Relaxed structures from a DFT study of these cases:
- a 2-atom Cu cluster on Ta(110)
- a single Cu adatom on Ta(110)
- a 3-atom Cu cluster on Ta(110)
- a 4-atom Cu cluster on Ta(110)
- a 5-atom Cu cluster on Ta(110)
- a 6-atom Cu cluster on Ta(110)

They can include metastable forms and reference structures, such as a clean host or a free molecule. Learned potentials proposed many of the starting structures, and made any amorphous part.

A slab (CuTa96), relaxed in r2SCAN+rVV10 with the first 48 atoms held:
97
Lattice="11.4114 -8.0691 0 7.6076 10.7588 0 0 0 25.5" pbc="T T F"
Ta 7.608 -5.379 2
Ta 10.46 -5.379 2
Ta 3.804 -2.69 2
Ta 6.657 -2.69 2
Ta 9.51 -2.69 2
Ta 12.362 -2.69 2
Ta 0 0 2
Ta 2.853 0 2
Ta 5.706 0 2
Ta 8.559 0 2
Ta 11.411 0 2
Ta 14.264 0 2
Ta 1.902 2.69 2
Ta 4.755 2.69 2
Ta 7.608 2.69 2
Ta 10.46 2.69 2
Ta 13.313 2.69 2
Ta 16.166 2.69 2
Ta 3.804 5.379 2
Ta 6.657 5.379 2
Ta 9.51 5.379 2
Ta 12.362 5.379 2
Ta 5.706 8.069 2
Ta 8.559 8.069 2
Ta 9.51 -6.724 4.329
Ta 5.706 -4.035 4.329
Ta 8.559 -4.035 4.329
Ta 11.411 -4.035 4.329
Ta 1.902 -1.345 4.329
Ta 4.755 -1.345 4.329
Ta 7.608 -1.345 4.329
Ta 10.46 -1.345 4.329
Ta 13.313 -1.345 4.329
Ta 0.951 1.345 4.329
Ta 3.804 1.345 4.329
Ta 6.657 1.345 4.329
Ta 9.51 1.345 4.329
Ta 12.362 1.345 4.329
Ta 15.215 1.345 4.329
Ta 2.853 4.035 4.329
Ta 5.706 4.035 4.329
Ta 8.559 4.035 4.329
Ta 11.411 4.035 4.329
Ta 14.264 4.035 4.329
Ta 4.755 6.724 4.329
Ta 7.608 6.724 4.329
Ta 10.46 6.724 4.329
Ta 6.657 9.414 4.329
Ta 7.608 -5.38 6.637
Ta 10.461 -5.38 6.639
Ta 13.314 -5.374 6.646
Ta 3.804 -2.69 6.638
Ta 6.656 -2.689 6.638
Ta 9.496 -2.709 6.611
Ta 15.214 -2.688 6.646
Ta 0 0 6.638
Ta 2.855 0.002 6.643
Ta 5.712 0.002 6.646
Ta 17.112 -0.002 6.646
Ta 4.756 2.692 6.644
Ta 7.61 2.688 6.645
Ta 13.327 2.709 6.611
Ta 16.167 2.689 6.638
Ta 6.656 5.378 6.644
Ta 9.51 5.373 6.646
Ta 12.362 5.38 6.638
Ta 8.557 8.067 6.643
Ta 12.361 -2.685 6.654
Ta 8.564 0 6.654
Ta 11.412 0 6.655
Ta 14.259 0 6.654
Ta 10.462 2.685 6.654
Ta 9.513 -6.727 8.87
Ta 12.359 -6.723 8.87
Ta 5.703 -4.032 8.87
Ta 8.556 -4.038 8.872
Ta 11.415 -4.044 8.889
Ta 14.268 -4.023 8.878
Ta 10.413 -1.412 8.871
Ta 16.157 -1.352 8.878
Ta 1.902 -1.345 8.872
Ta 4.757 -1.347 8.87
Ta 7.597 -1.346 8.889
Ta 13.269 -1.313 8.924
Ta 3.805 1.346 8.868
Ta 9.554 1.313 8.924
Ta 15.225 1.345 8.889
Ta 18.066 1.347 8.871
Ta 6.668 1.352 8.877
Ta 12.41 1.412 8.871
Ta 5.706 4.035 8.877
Ta 8.556 4.022 8.877
Ta 11.409 4.045 8.889
Ta 14.268 4.038 8.872
Ta 7.607 6.723 8.868
Ta 10.464 6.723 8.87
Cu 11.421 -0.007 10.758

A slab (CuTa96), relaxed in RPBE with the first 48 atoms held:
97
Lattice="11.5673 -8.1793 0 7.7115 10.9058 0 0 0 25.8483" pbc="T T F"
Ta 7.712 -5.453 2.027
Ta 10.603 -5.452 2.027
Ta 3.856 -2.727 2.027
Ta 6.748 -2.727 2.027
Ta 9.64 -2.727 2.027
Ta 12.531 -2.727 2.027
Ta 0 0 2.027
Ta 2.892 0 2.027
Ta 5.784 0 2.027
Ta 8.676 0 2.027
Ta 11.567 0 2.027
Ta 14.459 0 2.027
Ta 1.928 2.727 2.027
Ta 4.82 2.727 2.027
Ta 7.712 2.727 2.027
Ta 10.603 2.727 2.027
Ta 13.495 2.727 2.027
Ta 16.387 2.727 2.027
Ta 3.856 5.452 2.027
Ta 6.748 5.452 2.027
Ta 9.64 5.452 2.027
Ta 12.531 5.452 2.027
Ta 5.784 8.179 2.027
Ta 8.676 8.179 2.027
Ta 9.64 -6.816 4.388
Ta 5.784 -4.09 4.388
Ta 8.676 -4.09 4.388
Ta 11.567 -4.09 4.388
Ta 1.928 -1.363 4.388
Ta 4.82 -1.363 4.388
Ta 7.712 -1.363 4.388
Ta 10.603 -1.363 4.388
Ta 13.495 -1.363 4.388
Ta 0.964 1.363 4.388
Ta 3.856 1.363 4.388
Ta 6.748 1.363 4.388
Ta 9.64 1.363 4.388
Ta 12.531 1.363 4.388
Ta 15.423 1.363 4.388
Ta 2.892 4.09 4.388
Ta 5.784 4.09 4.388
Ta 8.676 4.09 4.388
Ta 11.567 4.09 4.388
Ta 14.459 4.09 4.388
Ta 4.82 6.816 4.388
Ta 7.712 6.816 4.388
Ta 10.603 6.816 4.388
Ta 6.748 9.542 4.388
Ta 7.712 -5.453 6.73
Ta 10.604 -5.454 6.732
Ta 13.495 -5.447 6.739
Ta 3.856 -2.727 6.732
Ta 6.747 -2.726 6.731
Ta 9.627 -2.744 6.706
Ta 12.528 -2.721 6.747
Ta 15.421 -2.725 6.738
Ta 0 0 6.732
Ta 2.893 0.002 6.737
Ta 5.789 0.002 6.739
Ta 8.681 -0.001 6.747
Ta 14.453 0.001 6.747
Ta 17.346 -0.002 6.739
Ta 4.821 2.728 6.738
Ta 7.714 2.725 6.738
Ta 10.606 2.722 6.747
Ta 13.508 2.744 6.706
Ta 16.388 2.726 6.731
Ta 9.639 5.447 6.739
Ta 6.747 5.451 6.738
Ta 12.531 5.454 6.731
Ta 8.674 8.177 6.737
Ta 11.567 0 6.751
Ta 9.642 -6.818 8.984
Ta 12.528 -6.815 8.985
Ta 5.781 -4.088 8.984
Ta 8.674 -4.092 8.986
Ta 11.57 -4.098 9
Ta 14.461 -4.077 8.99
Ta 1.928 -1.363 8.986
Ta 4.822 -1.365 8.985
Ta 7.702 -1.364 9
Ta 10.557 -1.427 8.997
Ta 16.376 -1.369 8.99
Ta 13.451 -1.332 9.035
Ta 9.683 1.332 9.035
Ta 3.857 1.365 8.982
Ta 6.759 1.37 8.99
Ta 12.577 1.428 8.997
Ta 15.432 1.364 9
Ta 18.313 1.366 8.985
Ta 5.783 4.09 8.99
Ta 8.673 4.077 8.99
Ta 11.565 4.099 9
Ta 14.461 4.092 8.986
Ta 7.711 6.815 8.982
Ta 10.606 6.815 8.985
Cu 11.575 -0.005 10.955

A slab (CuTa96), relaxed in PBEsol with the first 48 atoms held:
97
Lattice="11.3674 -8.038 0 7.5783 10.7173 0 0 0 25.4016" pbc="T T F"
Ta 7.579 -5.358 1.992
Ta 10.42 -5.358 1.992
Ta 3.789 -2.68 1.992
Ta 6.631 -2.68 1.992
Ta 9.473 -2.68 1.992
Ta 12.314 -2.68 1.992
Ta 0 0 1.992
Ta 2.842 0 1.992
Ta 5.684 0 1.992
Ta 8.526 0 1.992
Ta 11.367 0 1.992
Ta 14.209 0 1.992
Ta 1.895 2.68 1.992
Ta 4.737 2.68 1.992
Ta 7.579 2.68 1.992
Ta 10.42 2.68 1.992
Ta 13.262 2.68 1.992
Ta 16.104 2.68 1.992
Ta 3.789 5.358 1.992
Ta 6.631 5.358 1.992
Ta 9.473 5.358 1.992
Ta 12.314 5.358 1.992
Ta 5.684 8.038 1.992
Ta 8.526 8.038 1.992
Ta 9.473 -6.698 4.312
Ta 5.684 -4.019 4.312
Ta 8.526 -4.019 4.312
Ta 11.367 -4.019 4.312
Ta 1.895 -1.34 4.312
Ta 4.737 -1.34 4.312
Ta 7.579 -1.34 4.312
Ta 10.42 -1.34 4.312
Ta 13.262 -1.34 4.312
Ta 0.947 1.34 4.312
Ta 3.789 1.34 4.312
Ta 6.631 1.34 4.312
Ta 9.473 1.34 4.312
Ta 12.314 1.34 4.312
Ta 15.156 1.34 4.312
Ta 2.842 4.019 4.312
Ta 5.684 4.019 4.312
Ta 8.526 4.019 4.312
Ta 11.367 4.019 4.312
Ta 14.209 4.019 4.312
Ta 4.737 6.698 4.312
Ta 7.579 6.698 4.312
Ta 10.42 6.698 4.312
Ta 6.631 9.378 4.312
Ta 7.579 -5.359 6.61
Ta 10.421 -5.359 6.612
Ta 13.262 -5.353 6.619
Ta 3.79 -2.68 6.612
Ta 6.63 -2.679 6.612
Ta 9.459 -2.699 6.585
Ta 12.313 -2.675 6.627
Ta 15.155 -2.678 6.619
Ta 0 0 6.612
Ta 2.844 0.002 6.616
Ta 5.69 0.002 6.619
Ta 8.531 0 6.627
Ta 11.368 0 6.628
Ta 14.204 0 6.627
Ta 17.046 -0.002 6.619
Ta 4.738 2.681 6.617
Ta 7.58 2.678 6.618
Ta 10.422 2.675 6.627
Ta 13.276 2.698 6.584
Ta 16.105 2.679 6.611
Ta 6.63 5.357 6.617
Ta 9.473 5.352 6.619
Ta 12.314 5.359 6.611
Ta 8.524 8.036 6.616
Ta 9.476 -6.701 8.834
Ta 12.312 -6.697 8.834
Ta 5.681 -4.017 8.834
Ta 8.523 -4.023 8.836
Ta 14.213 -4.008 8.841
Ta 10.373 -1.406 8.834
Ta 1.895 -1.34 8.835
Ta 4.739 -1.342 8.834
Ta 16.094 -1.347 8.841
Ta 3.79 1.341 8.831
Ta 6.642 1.346 8.84
Ta 17.996 1.342 8.834
Ta 12.362 1.407 8.834
Ta 5.684 4.019 8.841
Ta 8.523 4.007 8.841
Ta 14.213 4.022 8.836
Ta 7.578 6.697 8.831
Ta 10.424 6.697 8.834
Ta 11.371 -4.028 8.852
Ta 7.568 -1.34 8.852
Ta 13.218 -1.308 8.887
Ta 9.518 1.308 8.887
Ta 15.167 1.34 8.852
Ta 11.365 4.029 8.852
Cu 11.377 -0.007 10.714

A slab (Cu2Ta96), relaxed in r2SCAN+rVV10 with the first 48 atoms held:
98
Lattice="11.4114 -8.0691 0 7.6076 10.7588 0 0 0 25.5" pbc="T T F"
Ta 7.608 -5.379 2
Ta 10.46 -5.379 2
Ta 3.804 -2.69 2
Ta 6.657 -2.69 2
Ta 9.51 -2.69 2
Ta 12.362 -2.69 2
Ta 0 0 2
Ta 2.853 0 2
Ta 5.706 0 2
Ta 8.559 0 2
Ta 11.411 0 2
Ta 14.264 0 2
Ta 1.902 2.69 2
Ta 4.755 2.69 2
Ta 7.608 2.69 2
Ta 10.46 2.69 2
Ta 13.313 2.69 2
Ta 16.166 2.69 2
Ta 3.804 5.379 2
Ta 6.657 5.379 2
Ta 9.51 5.379 2
Ta 12.362 5.379 2
Ta 5.706 8.069 2
Ta 8.559 8.069 2
Ta 9.51 -6.724 4.329
Ta 5.706 -4.035 4.329
Ta 8.559 -4.035 4.329
Ta 11.411 -4.035 4.329
Ta 1.902 -1.345 4.329
Ta 4.755 -1.345 4.329
Ta 7.608 -1.345 4.329
Ta 10.46 -1.345 4.329
Ta 13.313 -1.345 4.329
Ta 0.951 1.345 4.329
Ta 3.804 1.345 4.329
Ta 6.657 1.345 4.329
Ta 9.51 1.345 4.329
Ta 12.362 1.345 4.329
Ta 15.215 1.345 4.329
Ta 2.853 4.035 4.329
Ta 5.706 4.035 4.329
Ta 8.559 4.035 4.329
Ta 11.411 4.035 4.329
Ta 14.264 4.035 4.329
Ta 4.755 6.724 4.329
Ta 7.608 6.724 4.329
Ta 10.46 6.724 4.329
Ta 6.657 9.414 4.329
Ta 7.609 -5.377 6.632
Ta 10.451 -5.403 6.609
Ta 3.806 -2.687 6.639
Ta 6.663 -2.686 6.643
Ta 9.501 -2.705 6.625
Ta 2.857 0.005 6.645
Ta 5.714 0.004 6.646
Ta 14.273 0.015 6.624
Ta 17.111 -0.004 6.643
Ta 4.756 2.692 6.647
Ta 7.607 2.688 6.647
Ta 13.323 2.712 6.609
Ta 16.165 2.687 6.632
Ta 6.649 5.375 6.646
Ta 9.505 5.374 6.646
Ta 12.363 5.385 6.632
Ta 8.557 8.067 6.639
Ta 7.608 10.753 6.632
Ta 13.315 -5.373 6.66
Ta 12.363 -2.687 6.663
Ta 15.208 -2.689 6.66
Ta 8.566 0 6.66
Ta 11.411 -0.003 6.663
Ta 10.46 2.683 6.66
Ta 11.386 -4.131 8.866
Ta 5.71 -4.037 8.869
Ta 8.551 -4.036 8.884
Ta 14.226 -4 8.935
Ta 10.434 -1.426 8.914
Ta 4.758 -1.346 8.865
Ta 7.608 -1.338 8.9
Ta 13.34 -1.263 8.914
Ta 0.954 1.317 8.885
Ta 9.548 1.311 8.935
Ta 15.223 1.345 8.884
Ta 18.065 1.346 8.869
Ta 3.81 1.353 8.874
Ta 6.667 1.352 8.879
Ta 12.387 1.442 8.866
Ta 5.697 4.027 8.88
Ta 8.553 4.026 8.874
Ta 14.265 4.045 8.87
Ta 17.117 4.024 8.87
Ta 11.409 4.063 8.885
Ta 4.755 6.717 8.9
Ta 7.605 6.726 8.865
Ta 10.462 6.726 8.871
Ta 9.508 9.413 8.871
Cu 12.206 -2.593 10.776
Cu 11.579 -0.102 10.777

A slab (Cu2Ta96), relaxed in RPBE with the first 48 atoms held:
98
Lattice="11.5673 -8.1793 0 7.7115 10.9058 0 0 0 25.8483" pbc="T T F"
Ta 7.712 -5.453 2.027
Ta 10.603 -5.452 2.027
Ta 3.856 -2.727 2.027
Ta 6.748 -2.727 2.027
Ta 9.64 -2.727 2.027
Ta 12.531 -2.727 2.027
Ta 0 0 2.027
Ta 2.892 0 2.027
Ta 5.784 0 2.027
Ta 8.676 0 2.027
Ta 11.567 0 2.027
Ta 14.459 0 2.027
Ta 1.928 2.727 2.027
Ta 4.82 2.727 2.027
Ta 7.712 2.727 2.027
Ta 10.603 2.727 2.027
Ta 13.495 2.727 2.027
Ta 16.387 2.727 2.027
Ta 3.856 5.452 2.027
Ta 6.748 5.452 2.027
Ta 9.64 5.452 2.027
Ta 12.531 5.452 2.027
Ta 5.784 8.179 2.027
Ta 8.676 8.179 2.027
Ta 9.64 -6.816 4.388
Ta 5.784 -4.09 4.388
Ta 8.676 -4.09 4.388
Ta 11.567 -4.09 4.388
Ta 1.928 -1.363 4.388
Ta 4.82 -1.363 4.388
Ta 7.712 -1.363 4.388
Ta 10.603 -1.363 4.388
Ta 13.495 -1.363 4.388
Ta 0.964 1.363 4.388
Ta 3.856 1.363 4.388
Ta 6.748 1.363 4.388
Ta 9.64 1.363 4.388
Ta 12.531 1.363 4.388
Ta 15.423 1.363 4.388
Ta 2.892 4.09 4.388
Ta 5.784 4.09 4.388
Ta 8.676 4.09 4.388
Ta 11.567 4.09 4.388
Ta 14.459 4.09 4.388
Ta 4.82 6.816 4.388
Ta 7.712 6.816 4.388
Ta 10.603 6.816 4.388
Ta 6.748 9.542 4.388
Ta 7.712 -5.45 6.726
Ta 10.594 -5.476 6.702
Ta 3.858 -2.724 6.733
Ta 6.754 -2.723 6.736
Ta 9.633 -2.74 6.72
Ta 2.896 0.005 6.739
Ta 5.791 0.004 6.74
Ta 14.466 0.014 6.72
Ta 17.345 -0.003 6.736
Ta 4.82 2.729 6.74
Ta 7.712 2.724 6.74
Ta 13.505 2.749 6.702
Ta 16.387 2.724 6.726
Ta 6.74 5.449 6.74
Ta 9.635 5.448 6.739
Ta 12.531 5.458 6.725
Ta 8.673 8.177 6.733
Ta 7.712 10.9 6.725
Ta 13.495 -5.446 6.752
Ta 12.533 -2.723 6.759
Ta 15.416 -2.725 6.751
Ta 8.683 -0.001 6.751
Ta 11.565 -0.004 6.759
Ta 10.604 2.72 6.752
Ta 11.543 -4.185 8.986
Ta 5.788 -4.091 8.982
Ta 8.668 -4.09 8.997
Ta 14.421 -4.054 9.043
Ta 4.823 -1.364 8.98
Ta 7.717 -1.357 9.008
Ta 10.58 -1.444 9.043
Ta 13.518 -1.282 9.043
Ta 0.967 1.336 8.997
Ta 9.677 1.328 9.043
Ta 3.861 1.373 8.987
Ta 6.758 1.37 8.992
Ta 15.43 1.363 8.997
Ta 18.311 1.365 8.982
Ta 12.555 1.459 8.986
Ta 5.773 4.083 8.992
Ta 8.67 4.08 8.987
Ta 11.565 4.117 8.997
Ta 14.458 4.099 8.983
Ta 17.352 4.081 8.983
Ta 4.815 6.809 9.008
Ta 7.708 6.817 8.98
Ta 10.604 6.818 8.985
Ta 9.639 9.541 8.985
Cu 12.384 -2.647 10.968
Cu 11.721 -0.083 10.969

A slab (Cu2Ta96), relaxed in PBEsol with the first 48 atoms held:
98
Lattice="11.3674 -8.038 0 7.5783 10.7173 0 0 0 25.4016" pbc="T T F"
Ta 7.579 -5.358 1.992
Ta 10.42 -5.358 1.992
Ta 3.789 -2.68 1.992
Ta 6.631 -2.68 1.992
Ta 9.473 -2.68 1.992
Ta 12.314 -2.68 1.992
Ta 0 0 1.992
Ta 2.842 0 1.992
Ta 5.684 0 1.992
Ta 8.526 0 1.992
Ta 11.367 0 1.992
Ta 14.209 0 1.992
Ta 1.895 2.68 1.992
Ta 4.737 2.68 1.992
Ta 7.579 2.68 1.992
Ta 10.42 2.68 1.992
Ta 13.262 2.68 1.992
Ta 16.104 2.68 1.992
Ta 3.789 5.358 1.992
Ta 6.631 5.358 1.992
Ta 9.473 5.358 1.992
Ta 12.314 5.358 1.992
Ta 5.684 8.038 1.992
Ta 8.526 8.038 1.992
Ta 9.473 -6.698 4.312
Ta 5.684 -4.019 4.312
Ta 8.526 -4.019 4.312
Ta 11.367 -4.019 4.312
Ta 1.895 -1.34 4.312
Ta 4.737 -1.34 4.312
Ta 7.579 -1.34 4.312
Ta 10.42 -1.34 4.312
Ta 13.262 -1.34 4.312
Ta 0.947 1.34 4.312
Ta 3.789 1.34 4.312
Ta 6.631 1.34 4.312
Ta 9.473 1.34 4.312
Ta 12.314 1.34 4.312
Ta 15.156 1.34 4.312
Ta 2.842 4.019 4.312
Ta 5.684 4.019 4.312
Ta 8.526 4.019 4.312
Ta 11.367 4.019 4.312
Ta 14.209 4.019 4.312
Ta 4.737 6.698 4.312
Ta 7.579 6.698 4.312
Ta 10.42 6.698 4.312
Ta 6.631 9.378 4.312
Ta 7.579 -5.356 6.606
Ta 10.411 -5.38 6.583
Ta 13.263 -5.352 6.633
Ta 3.791 -2.676 6.614
Ta 6.637 -2.676 6.617
Ta 9.465 -2.692 6.6
Ta 12.317 -2.676 6.64
Ta 15.149 -2.679 6.633
Ta 2.846 0.006 6.621
Ta 5.691 0.004 6.622
Ta 8.533 0 6.633
Ta 11.365 -0.003 6.64
Ta 14.217 0.013 6.599
Ta 17.045 -0.003 6.617
Ta 4.736 2.682 6.624
Ta 7.579 2.677 6.624
Ta 10.419 2.673 6.633
Ta 13.271 2.701 6.583
Ta 16.104 2.677 6.606
Ta 6.624 5.354 6.622
Ta 9.469 5.353 6.621
Ta 12.314 5.364 6.606
Ta 8.524 8.035 6.614
Ta 7.579 10.712 6.606
Ta 11.342 -4.114 8.833
Ta 5.687 -4.02 8.832
Ta 8.518 -4.019 8.845
Ta 4.739 -1.34 8.831
Ta 0.951 1.313 8.846
Ta 3.794 1.349 8.84
Ta 6.641 1.346 8.843
Ta 15.164 1.34 8.845
Ta 17.995 1.34 8.832
Ta 12.339 1.435 8.833
Ta 5.674 4.013 8.843
Ta 8.521 4.01 8.84
Ta 11.364 4.046 8.846
Ta 14.208 4.03 8.832
Ta 17.052 4.008 8.832
Ta 7.576 6.699 8.831
Ta 10.421 6.7 8.835
Ta 9.472 9.376 8.835
Ta 14.169 -3.985 8.899
Ta 10.39 -1.42 8.887
Ta 7.58 -1.332 8.858
Ta 13.292 -1.259 8.887
Ta 9.512 1.306 8.899
Ta 4.735 6.691 8.858
Cu 12.156 -2.583 10.736
Cu 11.532 -0.1 10.736

A slab (Cu3Ta96), relaxed in r2SCAN+rVV10 with the first 48 atoms held:
99
Lattice="11.4114 -8.0691 0 7.6076 10.7588 0 0 0 25.5" pbc="T T F"
Ta 7.608 -5.379 2
Ta 10.46 -5.379 2
Ta 3.804 -2.69 2
Ta 6.657 -2.69 2
Ta 9.51 -2.69 2
Ta 12.362 -2.69 2
Ta 0 0 2
Ta 2.853 0 2
Ta 5.706 0 2
Ta 8.559 0 2
Ta 11.411 0 2
Ta 14.264 0 2
Ta 1.902 2.69 2
Ta 4.755 2.69 2
Ta 7.608 2.69 2
Ta 10.46 2.69 2
Ta 13.313 2.69 2
Ta 16.166 2.69 2
Ta 3.804 5.379 2
Ta 6.657 5.379 2
Ta 9.51 5.379 2
Ta 12.362 5.379 2
Ta 5.706 8.069 2
Ta 8.559 8.069 2
Ta 9.51 -6.724 4.329
Ta 5.706 -4.035 4.329
Ta 8.559 -4.035 4.329
Ta 11.411 -4.035 4.329
Ta 1.902 -1.345 4.329
Ta 4.755 -1.345 4.329
Ta 7.608 -1.345 4.329
Ta 10.46 -1.345 4.329
Ta 13.313 -1.345 4.329
Ta 0.951 1.345 4.329
Ta 3.804 1.345 4.329
Ta 6.657 1.345 4.329
Ta 9.51 1.345 4.329
Ta 12.362 1.345 4.329
Ta 15.215 1.345 4.329
Ta 2.853 4.035 4.329
Ta 5.706 4.035 4.329
Ta 8.559 4.035 4.329
Ta 11.411 4.035 4.329
Ta 14.264 4.035 4.329
Ta 4.755 6.724 4.329
Ta 7.608 6.724 4.329
Ta 10.46 6.724 4.329
Ta 6.657 9.414 4.329
Ta 7.612 -5.375 6.641
Ta 10.467 -5.374 6.644
Ta 9.516 -2.684 6.648
Ta 0.006 0.005 6.637
Ta 2.845 -0.021 6.617
Ta 11.405 -0.006 6.648
Ta 17.126 0.023 6.608
Ta 1.896 2.674 6.629
Ta 7.614 2.705 6.629
Ta 10.454 2.683 6.644
Ta 13.309 2.684 6.641
Ta 16.168 2.695 6.634
Ta 6.665 5.4 6.617
Ta 9.504 5.375 6.637
Ta 12.361 5.373 6.634
Ta 11.404 8.046 6.608
Ta 8.559 8.069 6.63
Ta 6.662 -2.684 6.66
Ta 12.367 -2.691 6.662
Ta 5.709 0.005 6.669
Ta 8.554 0.002 6.662
Ta 14.26 -0.006 6.66
Ta 4.755 2.69 6.667
Ta 3.801 5.374 6.669
Ta 9.514 -6.726 8.864
Ta 12.36 -6.719 8.895
Ta 8.564 -4.024 8.868
Ta 11.409 -4.03 8.902
Ta 4.737 -1.451 8.876
Ta 13.351 -1.379 8.932
Ta 7.571 -1.31 8.932
Ta 10.461 -1.345 8.879
Ta 16.185 -1.238 8.876
Ta 3.793 1.231 8.903
Ta 9.512 1.339 8.902
Ta 12.358 1.334 8.868
Ta 6.691 1.433 8.928
Ta 15.213 1.374 8.886
Ta 2.82 3.947 8.927
Ta 8.562 4.028 8.894
Ta 11.408 4.036 8.864
Ta 14.264 4.034 8.87
Ta 5.717 4.148 8.903
Ta 7.608 6.734 8.886
Ta 10.453 6.719 8.869
Ta 13.316 6.695 8.886
Ta 6.666 9.419 8.869
Ta 9.51 9.403 8.886
Cu 5.455 0.188 10.783
Cu 4.755 2.69 10.787
Cu 4.055 5.192 10.783

A slab (Cu3Ta96), relaxed in r2SCAN+rVV10 with the first 48 atoms held:
99
Lattice="11.4114 -8.0691 0 7.6076 10.7588 0 0 0 25.5" pbc="T T F"
Ta 7.608 -5.379 2
Ta 10.46 -5.379 2
Ta 3.804 -2.69 2
Ta 6.657 -2.69 2
Ta 9.51 -2.69 2
Ta 12.362 -2.69 2
Ta 0 0 2
Ta 2.853 0 2
Ta 5.706 0 2
Ta 8.559 0 2
Ta 11.411 0 2
Ta 14.264 0 2
Ta 1.902 2.69 2
Ta 4.755 2.69 2
Ta 7.608 2.69 2
Ta 10.46 2.69 2
Ta 13.313 2.69 2
Ta 16.166 2.69 2
Ta 3.804 5.379 2
Ta 6.657 5.379 2
Ta 9.51 5.379 2
Ta 12.362 5.379 2
Ta 5.706 8.069 2
Ta 8.559 8.069 2
Ta 9.51 -6.724 4.329
Ta 5.706 -4.035 4.329
Ta 8.559 -4.035 4.329
Ta 11.411 -4.035 4.329
Ta 1.902 -1.345 4.329
Ta 4.755 -1.345 4.329
Ta 7.608 -1.345 4.329
Ta 10.46 -1.345 4.329
Ta 13.313 -1.345 4.329
Ta 0.951 1.345 4.329
Ta 3.804 1.345 4.329
Ta 6.657 1.345 4.329
Ta 9.51 1.345 4.329
Ta 12.362 1.345 4.329
Ta 15.215 1.345 4.329
Ta 2.853 4.035 4.329
Ta 5.706 4.035 4.329
Ta 8.559 4.035 4.329
Ta 11.411 4.035 4.329
Ta 14.264 4.035 4.329
Ta 4.755 6.724 4.329
Ta 7.608 6.724 4.329
Ta 10.46 6.724 4.329
Ta 6.657 9.414 4.329
Ta 7.625 -5.369 6.609
Ta 10.467 -5.384 6.627
Ta 3.804 -2.691 6.638
Ta 6.657 -2.69 6.63
Ta 9.505 -2.71 6.609
Ta 2.854 -0.001 6.641
Ta 5.707 0.001 6.638
Ta 8.542 -0.014 6.622
Ta 11.401 -0.018 6.634
Ta 1.907 2.694 6.643
Ta 4.759 2.697 6.646
Ta 13.326 2.705 6.634
Ta 12.37 5.399 6.622
Ta 8.553 8.063 6.646
Ta 7.605 10.753 6.643
Ta 12.364 -2.686 6.653
Ta 15.216 -2.681 6.65
Ta 14.255 0.007 6.672
Ta 17.109 -0.004 6.65
Ta 7.613 2.692 6.663
Ta 10.458 2.691 6.673
Ta 16.163 2.687 6.653
Ta 6.656 5.38 6.652
Ta 9.509 5.373 6.663
Ta 9.535 -6.716 8.886
Ta 11.412 -4.061 8.886
Ta 5.704 -4.021 8.883
Ta 8.572 -4.044 8.872
Ta 14.266 -4.024 8.874
Ta 4.767 -1.354 8.869
Ta 10.444 -1.43 8.869
Ta 1.904 -1.346 8.867
Ta 7.594 -1.347 8.883
Ta 13.277 -1.324 8.947
Ta 16.16 -1.34 8.884
Ta 0.954 1.343 8.872
Ta 3.806 1.344 8.867
Ta 6.639 1.345 8.9
Ta 9.434 1.277 8.904
Ta 12.358 1.348 8.89
Ta 18.059 1.34 8.874
Ta 15.183 1.372 8.947
Ta 5.708 4.043 8.876
Ta 8.602 4.004 8.946
Ta 11.45 4.128 8.904
Ta 14.339 4.079 8.869
Ta 7.601 6.719 8.876
Ta 10.454 6.741 8.9
Cu 11.289 0.104 10.795
Cu 10.62 2.577 10.782
Cu 13.175 2.771 10.795
